Relaxed structures: Zn2SbNi3O8

In Zn2SbNi3O8, every Ni atom was replaced by Ti, V, Mn or Fe. Each began in the structure of Zn2SbNi3O8, and the atoms and the lattice relaxed within its symmetry.

Zn2SbNi3O8 (R-3m), spin-polarized, not the ground state, relaxed in PBEsol (our DFT code):
{"group": "R-3m", "cell": {"a": 5.882, "c": 14.811}, "sites": [["Ni", "9d", 0, 0.5, 0.5], ["O", "6c", 0, 0, 0.2315], ["O", "18h", 0.0238, 0.5119, 0.7503], ["Sb", "3a", 0, 0, 0], ["Zn", "6c", 0, 0, 0.3641]]}

Zn2SbNi3O8 (R-3m), spin-polarized, not the ground state, relaxed in optPBE-vdW (VASP):
{"group": "R-3m", "cell": {"a": 5.986, "c": 15.063}, "sites": [["Ni", "9d", 0, 0.5, 0.5], ["O", "6c", 0, 0, 0.2319], ["O", "18h", 0.0254, 0.5127, 0.7498], ["Sb", "3a", 0, 0, 0], ["Zn", "6c", 0, 0, 0.3647]]}

Zn2SbNi3O8 (R-3m), spin-polarized, not the ground state, relaxed in HSE06 (our DFT code):
{"group": "R-3m", "cell": {"a": 5.917, "c": 14.867}, "sites": [["Ni", "9d", 0, 0.5, 0.5], ["O", "6c", 0, 0, 0.2327], ["O", "18h", 0.0274, 0.5137, 0.7484], ["Sb", "3a", 0, 0, 0], ["Zn", "6c", 0, 0, 0.3653]]}

Zn2SbTi3O8 (R-3m), relaxed in PBEsol (our DFT code):
{"group": "R-3m", "cell": {"a": 5.817, "c": 16.289}, "sites": [["O", "6c", 0, 0, 0.2427], ["O", "18h", 0.0122, 0.5061, 0.762], ["Sb", "3a", 0, 0, 0], ["Ti", "9d", 0, 0.5, 0.5], ["Zn", "6c", 0, 0, 0.368]]}

Zn2SbTi3O8 (R-3m), relaxed in optPBE-vdW (VASP):
{"group": "R-3m", "cell": {"a": 5.935, "c": 16.474}, "sites": [["O", "6c", 0, 0, 0.242], ["O", "18h", 0.0146, 0.5073, 0.7623], ["Sb", "3a", 0, 0, 0], ["Ti", "9d", 0, 0.5, 0.5], ["Zn", "6c", 0, 0, 0.3692]]}

Zn2SbTi3O8 (R-3m), relaxed in HSE06 (our DFT code):
{"group": "R-3m", "cell": {"a": 5.848, "c": 16.24}, "sites": [["O", "6c", 0, 0, 0.2447], ["O", "18h", 0.0133, 0.5067, 0.762], ["Sb", "3a", 0, 0, 0], ["Ti", "9d", 0, 0.5, 0.5], ["Zn", "6c", 0, 0, 0.37]]}

Zn2SbV3O8 (R-3m), spin-polarized, not the ground state, relaxed in PBEsol (our DFT code) (doubtful: two programs disagree under PBEsol):
{"group": "R-3m", "cell": {"a": 5.856, "c": 15.78}, "sites": [["O", "6c", 0, 0, 0.2411], ["O", "18h", 0.0153, 0.5077, 0.761], ["Sb", "3a", 0, 0, 0], ["V", "9d", 0, 0.5, 0.5], ["Zn", "6c", 0, 0, 0.3711]]}

Zn2SbV3O8 (R-3m), spin-polarized, not the ground state, relaxed in optPBE-vdW (VASP):
{"group": "R-3m", "cell": {"a": 5.989, "c": 15.901}, "sites": [["O", "6c", 0, 0, 0.2404], ["O", "18h", 0.0169, 0.5085, 0.7607], ["Sb", "3a", 0, 0, 0], ["V", "9d", 0, 0.5, 0.5], ["Zn", "6c", 0, 0, 0.3724]]}

Zn2SbMn3O8 (R-3m), spin-polarized, not the ground state, relaxed in PBEsol (our DFT code):
{"group": "R-3m", "cell": {"a": 6.012, "c": 15.386}, "sites": [["Mn", "9d", 0, 0.5, 0.5], ["O", "6c", 0, 0, 0.232], ["O", "18h", 0.0225, 0.5113, 0.7458], ["Sb", "3a", 0, 0, 0], ["Zn", "6c", 0, 0, 0.3619]]}

Zn2SbMn3O8 (R-3m), spin-polarized, not the ground state, relaxed in optPBE-vdW (VASP):
{"group": "R-3m", "cell": {"a": 6.113, "c": 15.601}, "sites": [["Mn", "9d", 0, 0.5, 0.5], ["O", "6c", 0, 0, 0.2319], ["O", "18h", 0.0242, 0.5121, 0.7458], ["Sb", "3a", 0, 0, 0], ["Zn", "6c", 0, 0, 0.3624]]}

Zn2SbMn3O8 (R-3m), spin-polarized, not the ground state, relaxed in HSE06 (our DFT code):
{"group": "R-3m", "cell": {"a": 6.051, "c": 15.418}, "sites": [["Mn", "9d", 0, 0.5, 0.5], ["O", "6c", 0, 0, 0.2327], ["O", "18h", 0.0267, 0.5134, 0.7435], ["Sb", "3a", 0, 0, 0], ["Zn", "6c", 0, 0, 0.3615]]}

Zn2SbFe3O8 (R-3m), spin-polarized, relaxed in PBEsol (our DFT code):
{"group": "R-3m", "cell": {"a": 5.907, "c": 15.431}, "sites": [["Fe", "9d", 0, 0.5, 0.5], ["O", "6c", 0, 0, 0.2377], ["O", "18h", 0.0239, 0.512, 0.7481], ["Sb", "3a", 0, 0, 0], ["Zn", "6c", 0, 0, 0.3635]]}

Zn2SbFe3O8 (R-3m), spin-polarized, relaxed in optPBE-vdW (VASP):
{"group": "R-3m", "cell": {"a": 6.027, "c": 15.598}, "sites": [["Fe", "9d", 0, 0.5, 0.5], ["O", "6c", 0, 0, 0.2366], ["O", "18h", 0.0256, 0.5128, 0.7478], ["Sb", "3a", 0, 0, 0], ["Zn", "6c", 0, 0, 0.3642]]}

Zn2SbFe3O8 (R-3m), spin-polarized, relaxed in HSE06 (our DFT code):
{"group": "R-3m", "cell": {"a": 5.978, "c": 15.345}, "sites": [["Fe", "9d", 0, 0.5, 0.5], ["O", "6c", 0, 0, 0.235], ["O", "18h", 0.0277, 0.5138, 0.7454], ["Sb", "3a", 0, 0, 0], ["Zn", "6c", 0, 0, 0.3636]]}

Zn2SbTi3O8 (R-3m), held on the lattice of Zn2SbNi3O8, relaxed in r2SCAN (our DFT code):
{"group": "R-3m", "cell": {"a": 5.897, "c": 14.858}, "sites": [["O", "6c", 0, 0, 0.2455], ["O", "18h", 0.0071, 0.5036, 0.7608], ["Sb", "3a", 0, 0, 0], ["Ti", "9d", 0, 0.5, 0.5], ["Zn", "6c", 0, 0, 0.373]]}

Zn2SbTi3O8 (R-3m), held on the lattice of Zn2SbNi3O8, relaxed in PBEsol (our DFT code):
{"group": "R-3m", "cell": {"a": 5.882, "c": 14.811}, "sites": [["O", "6c", 0, 0, 0.2449], ["O", "18h", 0.0063, 0.5031, 0.7611], ["Sb", "3a", 0, 0, 0], ["Ti", "9d", 0, 0.5, 0.5], ["Zn", "6c", 0, 0, 0.3724]]}

Zn2SbTi3O8 (R-3m), held on the lattice of Zn2SbNi3O8, relaxed in optPBE-vdW (VASP):
{"group": "R-3m", "cell": {"a": 5.986, "c": 15.063}, "sites": [["O", "6c", 0, 0, 0.2447], ["O", "18h", 0.0087, 0.5044, 0.7612], ["Sb", "3a", 0, 0, 0], ["Ti", "9d", 0, 0.5, 0.5], ["Zn", "6c", 0, 0, 0.373]]}

Zn2SbTi3O8 (R-3m), held on the lattice of Zn2SbNi3O8, relaxed in HSE06 (our DFT code):
{"group": "R-3m", "cell": {"a": 5.917, "c": 14.866}, "sites": [["O", "6c", 0, 0, 0.2464], ["O", "18h", 0.0084, 0.5042, 0.7616], ["Sb", "3a", 0, 0, 0], ["Ti", "9d", 0, 0.5, 0.5], ["Zn", "6c", 0, 0, 0.3743]]}
